Relaxed point defects in Hf3GeO8 (I-42m)

Each is one defect in a periodic cell, named by the atoms that it adds and removes. Nearby atoms may have rearranged, and its site needn't be the most stable one. Unless it was free, the lattice is the bulk crystal's, which may come from another functional.

One interstitial N atom (Ge5Hf15NO40, charge +2, atomic moments summing to 0.8 μB), loosely relaxed in r2SCAN:
61
Lattice="7.4758 2.4919 -5.2211 -2.4919 7.4758 -5.2211 7.4758 2.4919 5.2211" pbc="T T T"
O 4.075 8.961 -8.82
Hf 5.015 7.479 -7.812
Hf 7.576 9.864 -7.778
O 1.395 8.599 -6.87
O 3.5 6.545 -6.83
O 6.485 8.463 -6.844
O 3.901 8.9 -6.181
O 8.835 8.896 -6.152
O 6.071 6.043 -6.084
Ge 5.02 4.936 -5.166
Hf 2.591 7.448 -5.165
Hf 7.423 7.456 -5.236
Ge 9.964 9.926 -5.223
O 9.012 5.618 -4.535
O 6.044 3.779 -4.261
O 6.115 8.924 -4.322
O 8.902 10.992 -4.263
O 3.95 6.034 -4.222
O -1.034 6.092 -4.218
O 11.017 8.897 -4.215
O 8.721 3.453 -3.866
N 8.46 4.758 -3.705
O 8.479 8.297 -3.559
O 3.544 8.483 -3.571
O 3.487 3.429 -3.549
O 1.566 6.46 -3.521
O 6.515 6.478 -3.474
O 11.393 6.483 -3.511
Hf 5.073 2.476 -2.71
Hf 7.428 9.894 -2.712
Hf 2.517 4.9 -2.56
Hf 4.926 7.43 -2.605
Hf 10.018 7.54 -2.478
Hf 7.242 5.174 -2.097
O 0.933 3.997 -1.667
O 10.904 4.006 -1.689
O 5.969 8.898 -1.702
O 5.805 3.957 -1.551
O 3.961 5.997 -1.588
O 8.962 6.084 -1.535
O 1.406 1.291 -1.138
O 8.437 3.616 -1.023
O 3.527 8.533 -0.965
O 3.444 3.701 -0.935
O 11.381 6.416 -0.913
O 8.566 8.635 -0.911
O 6.352 6.447 -0.771
Ge 2.799 2.151 -0.42
Hf 4.941 9.877 -0.122
Ge 7.448 2.506 0.008
Hf 9.983 4.991 0.007
Hf 4.863 4.97 0.118
Ge 7.545 7.54 0.078
O 3.741 1.407 0.891
O 6.355 3.567 0.963
O 8.564 6.392 0.991
O 8.956 3.955 1.565
O 5.933 5.938 1.742
Hf 4.959 2.487 2.583
Hf 7.486 4.952 2.595
O 6.458 3.465 3.554

One interstitial N atom (Ge12Hf36NO96, charge +1), relaxed in r2SCAN:
145
Lattice="7.4758 7.4758 5.2211 7.4758 -7.4758 -5.2211 -4.9839 4.9839 -10.4422" pbc="T T T"
O 3.48 -1.501 -14.021
Hf 2.493 -0.003 -13.065
O 0.988 -0.982 -12.114
O 3.995 0.992 -12.125
O 3.555 -1.406 -11.387
O 1.409 1.408 -11.384
O 6.359 1.492 -11.406
O -1.415 3.577 -11.387
O 3.58 3.57 -11.378
Hf 4.992 0.005 -10.475
Ge 2.503 2.475 -10.45
Ge 2.497 -2.496 -10.446
Hf 0.016 -0.003 -10.441
Ge -2.48 2.498 -10.435
Ge 7.474 2.477 -10.394
Hf 9.959 4.976 -10.438
O 3.594 -3.557 -9.504
O 1.432 -1.412 -9.499
O 6.442 -1.383 -9.548
O -1.399 1.406 -9.516
O 3.596 1.401 -9.523
O 8.669 1.514 -9.453
O -3.568 3.583 -9.51
O 1.426 3.567 -9.523
O 6.43 3.615 -9.505
O 6.028 -3.952 -8.816
O 4.039 -0.974 -8.777
O 1.004 0.987 -8.775
O 6.039 1.011 -8.818
O -0.992 3.998 -8.796
O 4.026 3.978 -8.781
O 8.998 4.041 -8.756
O 0.961 5.937 -8.772
O 5.96 5.98 -8.771
Hf -0.185 7.445 -8.023
Hf 0.011 2.499 -7.85
Hf -2.535 4.94 -7.855
Hf 2.524 4.972 -7.865
Hf 4.963 -2.508 -7.829
Hf 2.499 -0.023 -7.841
Hf 7.486 -0.024 -7.824
Hf 5.001 2.467 -7.834
Hf 9.931 2.496 -7.823
Hf 7.467 4.994 -7.828
Hf 4.979 7.464 -7.819
O 1.551 8.069 -6.995
O 6.488 -1.522 -6.913
O -1.484 1.506 -6.883
O 3.493 1.48 -6.905
O 8.466 1.479 -6.864
O 1.533 3.455 -6.91
O 6.501 3.464 -6.893
O 11.461 3.468 -6.882
O -1.582 6.466 -6.945
O 6.473 8.461 -6.882
O 3.54 6.436 -6.834
O 6.049 -3.917 -6.177
O 3.897 -1.106 -6.163
O 6.066 1.063 -6.174
O -1.085 3.867 -6.186
O 3.922 3.866 -6.157
O 1.144 10.914 -6.175
O 8.876 -1.096 -6.135
O 1.099 1.059 -6.146
O 11.051 1.086 -6.132
O 8.891 3.887 -6.148
O 1.204 5.829 -6.141
O 6.1 6.044 -6.144
N 0.75 7.265 -6.052
O 3.858 8.926 -6.136
Hf 7.459 -2.499 -5.224
Ge 0.001 0.004 -5.211
Ge 4.982 -0.017 -5.24
Ge 9.953 0.004 -5.222
Hf 2.516 2.462 -5.234
Hf 7.477 2.483 -5.215
Hf 12.444 2.481 -5.23
Ge 5.001 4.959 -5.239
Ge -0.066 4.852 -5.135
Hf 2.648 7.467 -5.066
O 8.848 -3.907 -4.302
O 6.052 -1.096 -4.299
O 11.053 -1.034 -4.267
O -1.084 1.084 -4.279
O 3.9 1.057 -4.299
O 8.89 1.085 -4.268
O 1.11 3.856 -4.272
O 6.075 3.891 -4.286
O 3.963 6.034 -4.236
O 6.472 -3.487 -3.56
O 3.46 -1.516 -3.56
O 1.501 1.474 -3.559
O 6.486 1.496 -3.561
O 3.486 3.457 -3.56
O 8.444 -1.503 -3.55
O 11.491 1.543 -3.539
O 8.469 3.474 -3.547
O 1.545 6.481 -3.517
O 6.526 6.49 -3.539
O 3.542 8.474 -3.497
Hf 4.973 -2.503 -2.62
Hf 9.945 -2.447 -2.584
Hf 2.521 0.005 -2.613
Hf 7.469 0.001 -2.61
Hf 12.437 0.011 -2.63
Hf 0 2.456 -2.603
Hf 4.998 2.495 -2.614
Hf 9.958 2.479 -2.598
Hf 2.509 4.946 -2.585
Hf 7.488 4.971 -2.606
Hf 5.039 7.455 -2.567
O 0.993 -0.973 -1.684
O 5.963 -0.991 -1.679
O 10.953 -0.948 -1.661
O 13.951 0.949 -1.661
O 4.004 0.991 -1.675
O 8.966 0.986 -1.652
O 0.979 3.977 -1.671
O 5.962 4.01 -1.67
O 10.937 3.993 -1.666
O 8.978 5.964 -1.654
O 3.987 5.98 -1.642
O 1.396 1.406 -0.951
O 3.554 3.588 -0.96
O 6.387 1.414 -0.934
O 11.362 1.423 -0.93
O 8.544 3.566 -0.915
O 6.378 6.415 -0.925
Hf 4.997 -0.018 -0.018
Hf 9.972 0.008 0.002
Ge 2.452 2.519 -0.038
Ge 7.456 2.491 0.018
Ge 12.451 2.493 0.003
Hf 4.97 5.008 -0.008
Hf 9.96 4.967 0.005
O 13.532 1.408 0.928
O 3.575 1.454 0.888
O 6.356 3.575 0.932
O 11.37 3.576 0.933
O 8.526 1.397 0.959
O 8.496 6.339 0.959
O 3.927 4.055 1.61
O 8.958 3.981 1.692
O 5.954 5.96 1.679
Hf 7.497 5.045 2.601

One interstitial Zn atom (Ge5Hf15O40Zn, charge +2), loosely relaxed in r2SCAN:
61
Lattice="7.4758 2.4919 -5.2211 -2.4919 7.4758 -5.2211 7.4758 2.4919 5.2211" pbc="T T T"
O 3.958 8.976 -8.688
Hf 7.467 9.988 -7.852
Hf 5.151 7.514 -7.759
O 1.498 8.474 -6.979
O 6.538 8.498 -6.799
O 8.855 8.795 -6.257
O 6.041 6.116 -6.138
O 3.926 8.855 -6.118
Ge 9.97 9.965 -5.597
Hf 7.446 2.505 -5.176
Ge 4.969 4.978 -5.25
Hf 2.492 7.471 -5.186
Hf 7.502 7.454 -5.174
Ge 4.994 9.946 -5.185
O 11.03 8.968 -4.485
O 8.926 10.985 -4.485
O 3.899 6.069 -4.324
O 6.003 3.898 -4.241
O -1.108 6.049 -4.198
O 8.944 6.062 -4.234
O 6.087 8.891 -4.2
O 3.456 3.46 -3.572
O 1.497 6.501 -3.56
O 3.489 8.448 -3.57
O 8.431 3.485 -3.549
O 6.523 6.479 -3.544
O 8.507 8.47 -3.466
Zn 9.96 9.957 -3.109
Hf 4.974 2.679 -2.561
Hf 2.418 4.956 -2.644
Hf 7.471 4.976 -2.582
Hf 4.982 7.446 -2.636
Hf 9.965 7.272 -2.55
Hf 7.297 9.919 -2.531
O 10.954 8.957 -1.758
O 11 3.978 -1.721
O 3.937 5.99 -1.714
O 0.998 3.922 -1.607
O 5.992 4.051 -1.594
O 8.945 5.904 -1.584
O 5.917 8.931 -1.575
O 3.592 8.649 -1.052
O 3.601 3.56 -0.956
O 11.333 6.403 -0.952
O 1.43 1.351 -0.915
O 8.575 3.53 -0.915
O 6.366 6.421 -0.913
O 8.527 8.571 -0.893
Ge 2.5 2.49 -0.024
Hf 9.978 4.923 0.018
Hf 4.971 5.032 0.018
Ge 7.454 7.481 0.037
O 3.583 1.404 0.893
O 6.409 3.558 0.978
O 8.535 6.398 0.983
O 4.015 4.016 1.653
O 8.996 3.987 1.686
O 5.956 5.971 1.684
Hf 5.053 2.507 2.57
Hf 7.473 4.98 2.594
O 6.47 3.547 3.611

One interstitial Zn atom (Ge5Hf15O40Zn), loosely relaxed in r2SCAN:
61
Lattice="7.4758 2.4919 -5.2211 -2.4919 7.4758 -5.2211 7.4758 2.4919 5.2211" pbc="T T T"
O 3.953 8.929 -8.842
Hf 4.933 7.367 -7.958
Hf 7.441 9.927 -7.772
O 6.217 8.504 -6.9
O 3.448 6.582 -6.835
O 1.424 8.55 -6.812
O 8.54 8.658 -6.364
O 5.942 6.045 -6.182
O 3.746 9.019 -6.151
Hf 7.217 7.424 -5.338
Ge 4.988 9.947 -5.279
Ge 9.931 10.31 -5.285
Hf 2.469 7.54 -5.211
Zn 9.908 7.887 -5.177
Ge 4.946 4.978 -5.128
O 6.072 3.896 -4.269
O -1.074 6.082 -4.3
O 3.862 6.099 -4.259
O 8.882 6.119 -4.339
O 6.036 8.863 -4.317
O 11.325 8.651 -4.093
O 6.434 6.474 -3.567
O 1.459 6.558 -3.615
O 3.488 8.457 -3.579
O 8.553 8.452 -3.568
O 8.465 3.499 -3.53
O 3.506 3.585 -3.477
O 11.505 6.403 -3.426
Hf 2.398 5.038 -2.705
Hf 7.558 9.958 -2.653
Hf 4.999 2.487 -2.609
Hf 7.469 5.004 -2.628
Hf 4.954 7.49 -2.564
Hf 10.047 7.463 -2.449
O 0.967 3.899 -1.713
O 5.977 4.032 -1.672
O 8.995 5.928 -1.682
O 6.078 8.98 -1.702
O 3.928 5.998 -1.643
O 11.059 3.904 -1.542
O 3.748 8.739 -1.06
O 8.599 8.553 -0.964
O 1.404 1.413 -0.914
O 8.577 3.582 -0.927
O 6.424 6.405 -0.945
O 11.303 6.448 -0.856
O 3.504 3.71 -0.786
Hf 0.056 0.039 -0.029
Ge 2.491 2.463 0.032
Ge 7.486 7.515 -0.021
Hf 5.174 4.952 0.08
Hf 9.951 5.024 0.067
O 8.655 6.491 0.884
O 3.552 1.43 1.01
O 6.446 3.539 0.962
O 11.327 3.821 1.085
O 6.191 6.001 1.621
O 8.976 3.971 1.653
Hf 5.036 2.444 2.642
Hf 7.521 4.904 2.629
O 6.452 3.557 3.597

One interstitial Zn atom (Ge5Hf15O40Zn, charge -2), loosely relaxed in r2SCAN:
61
Lattice="7.4758 2.4919 -5.2211 -2.4919 7.4758 -5.2211 7.4758 2.4919 5.2211" pbc="T T T"
O 3.932 8.95 -8.751
Hf 5.08 7.323 -7.934
Hf 7.475 9.924 -7.785
O 1.468 8.356 -6.99
O 6.228 8.537 -6.834
O 8.536 8.71 -6.369
O 5.956 6.065 -6.164
O 3.705 8.956 -6.11
Hf 7.297 7.4 -5.282
Hf 2.447 7.497 -5.28
Ge 4.96 9.916 -5.284
Ge 4.946 4.968 -5.153
Hf -2.455 7.474 -5.192
Zn 9.937 8.231 -5.108
Ge 10.312 10.382 -4.784
O 3.88 6.18 -4.398
O 6.065 3.888 -4.275
O 8.716 5.847 -4.286
O 5.963 8.82 -4.27
O -0.962 6.085 -4.229
O 6.359 6.406 -3.568
O 1.504 6.529 -3.615
O 8.393 3.38 -3.479
O 3.487 3.721 -3.519
O 8.277 8.3 -3.532
O 3.416 8.428 -3.527
Hf 4.856 2.55 -2.557
Hf 2.305 5.014 -2.63
Hf 7.45 4.965 -2.601
Hf 4.896 7.424 -2.622
Hf 9.965 7.375 -2.639
Hf 7.424 9.811 -2.563
O 10.909 8.994 -1.902
O 5.95 4.005 -1.654
O 10.926 3.998 -1.675
O 3.903 5.933 -1.733
O 8.999 5.908 -1.704
O 0.988 3.806 -1.634
O 5.956 8.857 -1.607
O 6.521 6.288 -0.987
O 8.556 8.514 -0.96
O 3.566 8.772 -0.97
O 1.451 1.265 -0.932
O 3.647 3.362 -0.93
O 8.544 3.583 -0.899
O 11.338 6.439 -0.918
Ge 2.451 2.435 -0.003
Hf 9.98 5.022 -0.001
Ge 7.462 7.438 -0.018
Hf 5.007 4.962 0.065
O 4.59 6.91 0.576
O 3.51 1.349 0.936
O 11.524 4.126 0.909
O 8.616 6.431 0.925
O 6.481 3.5 1.003
O 9.119 3.911 1.654
O 6.204 5.844 1.724
O 4.121 3.976 1.77
Hf 7.589 4.795 2.592
Hf 5.028 2.441 2.692
O 6.512 3.515 3.622

One interstitial Zn atom (Ge5Hf15O40Zn, charge -1, atomic moments summing to 0.8 μB), loosely relaxed in r2SCAN:
61
Lattice="7.4758 2.4919 -5.2211 -2.4919 7.4758 -5.2211 7.4758 2.4919 5.2211" pbc="T T T"
O 4.022 8.938 -8.802
Hf 4.962 7.321 -7.985
Hf 7.357 9.908 -7.773
O 1.423 8.41 -6.903
O 3.492 6.567 -6.833
O 5.942 8.629 -6.81
O 6.027 6.09 -6.194
O 3.562 9.037 -6.051
O 7.873 9.37 -5.889
Ge 9.621 10.279 -5.656
Ge 5.021 9.853 -5.393
Zn 9.983 8.099 -5.302
Hf 7.499 2.542 -5.219
Ge 4.999 5.016 -5.194
Hf 2.445 7.478 -5.173
Hf 7.362 7.507 -5.221
O 6.099 3.921 -4.323
O 3.841 6.027 -4.279
O 8.79 6 -4.294
O 8.931 11.223 -4.266
O -1.011 6.039 -4.202
O 5.936 8.865 -4.185
O 11.331 8.609 -4.076
O 3.554 3.489 -3.555
O 8.418 3.474 -3.529
O 6.428 6.501 -3.541
O 3.438 8.379 -3.52
O 8.529 8.408 -3.49
O 1.505 6.508 -3.36
Hf 2.6 4.973 -2.665
Hf 7.504 9.942 -2.691
Hf 5.014 2.39 -2.611
Hf 7.494 5.021 -2.616
Hf 4.995 7.545 -2.541
Hf 10.09 7.472 -2.493
O 0.873 4.2 -1.751
O 5.986 3.98 -1.731
O 11.104 3.978 -1.654
O 4.161 5.92 -1.682
O 9.068 5.938 -1.698
O 6.122 8.974 -1.58
O 3.702 8.755 -1.026
O 1.376 1.509 -0.942
O 3.56 3.548 -0.918
O 8.472 3.716 -0.921
O 6.514 6.357 -0.92
O 11.402 6.453 -0.95
O 8.668 8.481 -0.852
Hf 5.214 4.871 0.029
Hf 9.975 5.02 0.016
Ge 2.502 2.48 0.072
Ge 7.528 7.459 0.051
O 3.458 1.264 0.938
O 6.454 3.464 0.929
O 8.688 6.421 0.942
O 3.952 3.794 1.642
O 6.202 5.936 1.601
O 9.035 4.006 1.653
Hf 5.158 2.515 2.581
Hf 7.627 5.015 2.66
O 6.547 3.583 3.543

One interstitial Zn atom (Ge5Hf15O40Zn, charge +1, atomic moments summing to 0.9 μB), loosely relaxed in r2SCAN:
61
Lattice="7.4758 2.4919 -5.2211 -2.4919 7.4758 -5.2211 7.4758 2.4919 5.2211" pbc="T T T"
O 3.962 8.977 -8.677
Hf 7.471 9.986 -7.869
Hf 5.149 7.501 -7.771
O 1.471 8.504 -6.962
O 6.541 8.488 -6.819
O 8.857 8.785 -6.231
O 6.032 6.127 -6.131
O 3.915 8.866 -6.12
Ge 9.998 9.936 -5.584
Ge 4.968 4.966 -5.266
Hf 2.49 7.455 -5.167
Ge 5.002 9.953 -5.206
Hf 7.504 7.462 -5.149
O 11.055 8.972 -4.452
O 8.935 10.974 -4.502
O 3.888 6.036 -4.318
O 5.998 3.892 -4.249
O -1.11 6.046 -4.206
O 6.091 8.902 -4.213
O 8.879 6.147 -4.13
O 3.459 3.437 -3.576
O 8.448 3.492 -3.587
O 6.48 6.473 -3.554
O 3.515 8.444 -3.581
O 1.506 6.465 -3.536
O 8.498 8.517 -3.442
Zn 9.945 9.991 -3.087
Hf 2.44 4.925 -2.613
Hf 7.522 5.007 -2.628
Hf 9.946 7.275 -2.559
Hf 4.979 7.443 -2.643
Hf 4.995 2.71 -2.536
Hf 7.265 9.942 -2.514
O 10.948 8.967 -1.761
O 10.978 3.987 -1.727
O 3.915 6.051 -1.689
O 1.005 3.906 -1.584
O 6.072 4.069 -1.607
O 5.908 8.88 -1.581
O 8.941 5.913 -1.547
O 3.564 8.662 -1.054
O 1.322 1.257 -1
O 3.71 3.656 -1.015
O 11.304 6.414 -0.955
O 8.603 3.51 -0.937
O 6.382 6.421 -0.904
O 8.528 8.571 -0.875
Ge 2.497 2.498 -0.047
Hf 9.994 4.915 0.013
Hf 5 5.034 0.001
Hf 14.902 4.992 0.011
Ge 7.467 7.471 0.056
O 3.637 1.35 0.93
O 6.414 3.556 0.965
O 8.545 6.391 1.005
O 4.004 4.012 1.636
O 8.991 3.987 1.652
O 5.975 5.96 1.7
Hf 5.018 2.481 2.541
Hf 7.487 4.95 2.625
O 6.386 3.559 3.602

One interstitial P atom (Ge5Hf15O40P, charge -3), loosely relaxed in r2SCAN:
61
Lattice="7.4758 2.4919 -5.2211 -2.4919 7.4758 -5.2211 7.4758 2.4919 5.2211" pbc="T T T"
Hf 4.943 9.905 -10.372
O 4.064 9.097 -8.628
Hf 5.014 7.384 -7.993
Hf 7.446 9.957 -7.748
O 6.332 8.448 -6.919
O 1.453 8.356 -6.817
O 6.013 6.036 -6.319
O 3.733 8.913 -6.057
O 10.77 11.373 -6.1
O 8.09 9.536 -5.854
Ge 5.035 4.986 -5.265
Hf 7.456 7.575 -5.274
Hf 2.478 7.442 -5.175
P 9.968 7.96 -5.189
Ge 9.903 10.092 -5.208
O 3.917 6.118 -4.449
O 6.101 3.93 -4.309
O -0.934 6.138 -4.265
O 5.924 8.858 -4.274
O 8.85 5.847 -4.204
O 8.965 11.153 -4.098
O 6.464 6.413 -3.713
O 8.431 3.434 -3.512
O 3.544 3.48 -3.546
O 11.573 6.582 -3.464
O 3.447 8.407 -3.464
O 1.583 6.484 -3.314
O 8.163 8.321 -3.29
Hf 5.081 7.459 -2.732
Hf 2.548 4.903 -2.575
Hf 7.458 4.957 -2.621
Hf 9.893 7.408 -2.599
Hf 4.95 2.406 -2.51
Hf 7.408 9.955 -2.523
O 4.225 5.873 -1.939
O 10.878 9.024 -1.917
O 10.836 4.178 -1.764
O 0.938 3.976 -1.697
O 5.965 3.971 -1.659
O 8.955 5.939 -1.631
O 5.875 8.951 -1.612
O 6.512 6.4 -1.053
O 1.409 1.329 -0.918
O 3.637 3.331 -0.946
O 8.438 3.642 -0.915
O 11.349 6.426 -0.904
O 8.621 8.505 -0.8
Ge 2.491 2.371 0.043
Ge 7.406 2.498 -0.018
Hf 9.992 4.969 0.006
Hf 4.991 5.073 -0.035
Ge 7.489 7.402 0.059
O 4.407 7.052 0.538
O 8.694 6.407 0.94
O 3.575 1.315 0.974
O 6.377 3.532 1.003
O 6.232 5.99 1.533
O 8.998 3.967 1.669
Hf 5.012 2.503 2.641
Hf 7.493 4.933 2.62
O 6.508 3.516 3.59

One interstitial P atom (Ge5Hf15O40P, charge -1), loosely relaxed in r2SCAN:
61
Lattice="7.4758 2.4919 -5.2211 -2.4919 7.4758 -5.2211 7.4758 2.4919 5.2211" pbc="T T T"
O 3.99 8.968 -8.761
Hf 4.951 7.338 -7.943
Hf 7.344 9.873 -7.818
O 1.44 8.347 -6.892
O 6.219 8.428 -6.904
O 3.501 6.464 -6.822
O 6.06 6.002 -6.174
O 3.708 8.917 -6.131
O 8.268 9.104 -6.093
Ge 9.522 10.334 -5.587
Ge 4.919 9.917 -5.286
Ge 4.955 4.963 -5.208
Hf 2.434 7.451 -5.19
Hf 7.37 7.464 -5.21
Hf 12.417 12.435 -5.194
P 10.508 8.704 -4.563
O 6.059 3.886 -4.317
O 3.837 6.043 -4.325
O 8.815 6.028 -4.268
O -0.995 6.142 -4.275
O 5.94 8.85 -4.27
O 8.753 11.202 -4.231
O 6.383 6.442 -3.596
O 3.432 8.428 -3.565
O 3.531 3.501 -3.539
O 8.405 3.468 -3.546
O 11.566 6.613 -3.456
O 1.522 6.526 -3.428
O 8.256 8.364 -3.447
Hf 4.955 2.387 -2.585
Hf 2.555 4.956 -2.647
Hf 7.447 4.996 -2.645
Hf 4.95 7.507 -2.647
Hf 7.387 9.953 -2.605
Hf 9.903 7.482 -2.457
O 4.103 5.909 -1.818
O 5.993 3.925 -1.726
O 9.032 5.827 -1.7
O 11.016 3.929 -1.629
O 1.04 4.08 -1.589
O 5.949 8.934 -1.613
O 3.625 3.454 -0.955
O 6.578 6.263 -0.983
O 3.485 8.73 -1.031
O 1.399 1.411 -0.905
O 8.542 3.528 -0.918
O 11.346 6.367 -0.91
O 8.582 8.446 -0.86
Hf 5.076 4.878 -0.091
Ge 2.471 2.503 0.035
Hf 9.892 5.026 0.046
Ge 7.444 7.387 0.098
O 4.556 6.792 0.512
O 6.342 3.483 0.925
O 3.547 1.444 0.981
O 8.734 6.487 0.958
O 8.909 3.999 1.686
O 6.345 6.052 1.656
Hf 5.025 2.535 2.57
Hf 7.553 4.998 2.764
O 6.511 3.499 3.548

One interstitial P atom (Ge5Hf15O40P, charge +1), loosely relaxed in r2SCAN:
61
Lattice="7.4758 2.4919 -5.2211 -2.4919 7.4758 -5.2211 7.4758 2.4919 5.2211" pbc="T T T"
Hf 4.86 7.42 -7.955
Hf 7.449 9.904 -7.727
O 6.214 8.43 -6.957
O 1.501 8.399 -6.865
O 3.496 6.498 -6.823
O 6 5.982 -6.192
O 3.789 8.95 -6.213
O 8.159 9.061 -5.937
Hf 7.259 7.33 -5.306
Ge 4.997 9.907 -5.296
Ge 9.958 10.741 -5.324
Hf 2.478 7.44 -5.177
Ge 4.956 4.954 -5.145
P 9.662 8.62 -5.109
O 6.088 3.859 -4.31
O 8.774 5.955 -4.277
O -1.057 6.091 -4.307
O 6.022 8.835 -4.282
O 3.93 6.095 -4.239
O 11.095 8.586 -4.133
O 11.256 11.315 -3.768
O 8.721 8.545 -3.668
O 6.482 6.474 -3.555
O 3.51 8.437 -3.608
O 8.426 3.402 -3.499
O 3.497 3.608 -3.511
O 1.537 6.47 -3.392
Hf 7.503 10.038 -2.669
Hf 4.943 2.486 -2.553
Hf 7.498 4.972 -2.635
Hf 5.028 7.504 -2.612
Hf 2.553 4.99 -2.476
Hf 10.109 7.394 -2.456
O 0.932 4.044 -1.673
O 5.981 3.999 -1.707
O 9.033 5.881 -1.68
O 6.161 8.958 -1.685
O 4.083 6.013 -1.623
O 11.245 3.91 -1.498
O 3.847 8.745 -1.096
O 6.448 6.359 -0.957
O 1.486 1.434 -0.938
O 3.631 3.481 -0.925
O 8.588 3.571 -0.924
O 11.329 6.435 -0.904
O 8.672 8.438 -0.919
Hf 0.158 0.1 -0.056
Hf 5.069 4.914 -0.013
Ge 7.465 7.482 -0.018
Ge 2.534 2.489 0.099
Hf 9.861 5.07 0.071
O 6.403 3.516 0.893
O 8.512 6.384 0.95
O 3.521 1.301 1.008
O 11.25 3.851 1.073
O 5.974 5.961 1.612
O 3.949 3.801 1.66
O 8.928 4.006 1.676
Hf 5.138 2.487 2.539
Hf 7.473 5.055 2.588
O 6.544 3.552 3.511

One interstitial P atom (Ge5Hf15O40P, charge +3), loosely relaxed in r2SCAN:
61
Lattice="7.4758 2.4919 -5.2211 -2.4919 7.4758 -5.2211 7.4758 2.4919 5.2211" pbc="T T T"
O 4.004 9.073 -8.806
Hf 4.984 7.485 -7.87
Hf 7.434 9.988 -7.855
O 6.477 8.482 -6.93
O 3.541 6.448 -6.794
O 1.468 8.482 -6.782
O 6.074 6.134 -6.269
O 8.92 8.848 -6.203
O 3.882 8.888 -6.178
Hf 7.488 7.509 -5.368
Ge 4.993 5.128 -5.307
Ge 9.984 9.942 -5.271
Hf 2.515 7.456 -5.191
Ge 4.98 9.805 -5.117
O 6.366 4.157 -4.489
O 8.628 5.762 -4.494
O -1.115 6.122 -4.253
O 6.12 8.785 -4.255
O 3.924 6.066 -4.22
O 11.014 8.929 -4.214
O 8.96 10.956 -4.21
O 8.46 3.516 -3.715
O 6.525 6.409 -3.722
P 7.501 4.959 -3.608
O 1.408 6.315 -3.641
O 8.493 8.326 -3.598
O 3.576 8.542 -3.61
O 3.572 3.482 -3.52
O 11.428 6.442 -3.521
Hf 2.572 4.979 -2.553
Hf 5.063 7.414 -2.631
Hf 7.52 9.91 -2.647
Hf 5.023 2.421 -2.527
Hf 9.971 7.513 -2.536
O 0.971 4.008 -1.823
O 5.772 4.063 -1.671
O 9.231 5.873 -1.675
O 6.01 8.931 -1.719
O 11.022 3.888 -1.587
O 3.971 6.034 -1.587
Hf 7.497 4.982 -1.189
O 1.431 1.3 -1.048
O 8.605 8.528 -0.975
O 3.574 8.553 -0.967
O 8.683 3.356 -0.856
O 3.417 3.628 -0.857
O 11.576 6.299 -0.854
O 6.319 6.591 -0.837
Ge 2.531 2.297 -0.097
Hf 5.006 9.886 -0.143
Hf 10.218 4.926 0.104
Hf 4.781 5 0.105
Ge 7.555 7.619 0.143
O 6.59 3.794 0.701
O 8.415 6.125 0.702
O 3.578 1.351 1.004
O 9.079 3.954 1.652
O 5.916 5.965 1.655
Hf 7.496 4.956 2.503
Hf 4.947 2.444 2.667
O 6.539 3.422 3.399

One interstitial P atom (Ge5Hf15O40P, charge +5), loosely relaxed in r2SCAN:
61
Lattice="7.4758 2.4919 -5.2211 -2.4919 7.4758 -5.2211 7.4758 2.4919 5.2211" pbc="T T T"
O 3.973 8.963 -8.816
Hf 4.933 7.494 -7.85
Hf 7.491 9.876 -7.62
O 1.351 8.62 -6.953
O 3.452 6.564 -6.849
O 6.468 8.357 -6.824
O 8.885 8.8 -6.256
O 6.078 5.968 -6.216
O 3.86 8.989 -6.182
Hf 7.453 7.396 -5.257
Hf 2.483 7.52 -5.264
Hf 12.333 12.323 -5.266
Ge 5.007 4.973 -5.161
Ge 9.902 9.919 -5.235
O 3.822 6.029 -4.29
O -1.067 6.201 -4.252
O 6.103 8.895 -4.254
O 10.975 8.874 -4.271
O 8.703 10.859 -4.319
O 6.037 3.871 -4.171
O 8.985 5.926 -4.222
O 6.407 6.472 -3.647
O 1.46 6.635 -3.613
O 8.496 8.235 -3.633
O 3.458 8.535 -3.629
O 8.577 3.671 -3.42
O 11.586 6.57 -3.441
O 3.402 3.363 -3.344
Hf 2.502 5.209 -2.715
Hf 7.551 9.701 -2.728
Hf 4.955 7.552 -2.634
Hf 5.22 2.626 -2.543
Hf 10.059 7.474 -2.546
Hf 7.379 5.242 -2.409
Ge 2.524 2.523 -1.816
O 1.128 3.813 -1.714
O 4.008 6.024 -1.692
O 5.93 9.054 -1.679
O 10.959 3.978 -1.624
O 9.034 5.985 -1.625
O 6.069 4.07 -1.523
O 6.414 6.521 -0.997
O 3.516 8.524 -0.952
O 8.504 8.654 -1.004
O 3.641 3.568 -0.883
O 8.628 3.525 -0.801
O 11.382 6.369 -0.83
O 1.493 1.475 -0.552
Hf 4.884 4.995 0.007
Hf 9.97 4.976 0.016
Ge 7.468 7.57 0.033
Ge 7.454 2.504 0.075
P 1.999 2.013 0.811
O 8.574 6.474 0.924
O 3.433 1.59 1.021
O 6.475 3.667 1.02
O 5.931 6.126 1.535
O 9.044 4.09 2.079
Hf 7.192 5.007 2.534
Hf 4.97 2.493 2.679
O 6.488 3.476 3.63
